Relaxed structures: Fm-3m TiN(100) on P63/mmc CaIn2P2(0001)

5 cells of TiN(100) on 3 of CaIn2P2(0001), with [001] along [11-20]; the film is strained by −0.9% and −4.7% in the plane and +1.2% along its normal. The learned potential PET-MAD placed the film on the substrate, for up to three pairs of terminations. DFT then relaxed up to 6 Å on each side of the interface, with the rest of the substrate held and the rest of the film rigid, and the same atoms of each slab alone.

The strained slab of Fm-3m TiN(100) alone (30 N and 30 Ti atoms), relaxed in r2SCAN+rVV10:
60
Lattice="4.0356 0 0 -2.0178 10.4848 0 0 0 24" pbc="T T F"
N 2.028 0.134 6.58
N 0.01 2.231 6.58
N 2.028 4.328 6.58
N 0.01 6.425 6.58
N 2.028 8.522 6.58
Ti 0.01 0.134 6.77
Ti 2.028 2.231 6.77
Ti 0.01 4.328 6.77
Ti 2.028 6.425 6.77
Ti 0.01 8.522 6.77
N 0.01 0.134 8.773
Ti 2.028 0.134 8.807
Ti 0.01 2.231 8.807
N 2.028 2.231 8.773
N 0.01 4.328 8.773
Ti 2.028 4.328 8.807
Ti 0.01 6.425 8.807
N 2.028 6.425 8.773
N 0.01 8.522 8.773
Ti 2.028 8.522 8.807
Ti 0.01 0.134 10.88
N 2.028 0.134 10.948
N 0.01 2.231 10.948
Ti 2.027 2.231 10.88
Ti 0.01 4.328 10.88
N 2.027 4.328 10.948
N 0.01 6.425 10.948
Ti 2.027 6.425 10.88
Ti 0.01 8.522 10.879
N 2.028 8.522 10.948
N 0.01 0.134 13.055
Ti 2.028 0.135 13.086
Ti 0.01 2.232 13.086
N 2.028 2.231 13.055
N 0.01 4.328 13.055
Ti 2.028 4.329 13.086
Ti 0.01 6.426 13.086
N 2.028 6.425 13.055
N 0.01 8.522 13.055
Ti 2.028 8.523 13.086
Ti 0.007 0.132 15.182
N 2.026 0.132 15.205
N 0.009 2.229 15.205
Ti 2.025 2.229 15.182
Ti 0.007 4.326 15.182
N 2.026 4.326 15.205
N 0.009 6.423 15.205
Ti 2.025 6.423 15.182
Ti 0.007 8.52 15.182
N 2.026 8.52 15.205
Ti 2.027 0.132 17.213
Ti 0.009 2.229 17.213
Ti 2.027 4.326 17.213
Ti 0.009 6.423 17.213
Ti 2.027 8.52 17.213
N 0.01 0.135 17.431
N 2.027 2.232 17.431
N 0.01 4.329 17.431
N 2.027 6.426 17.431
N 0.01 8.523 17.431
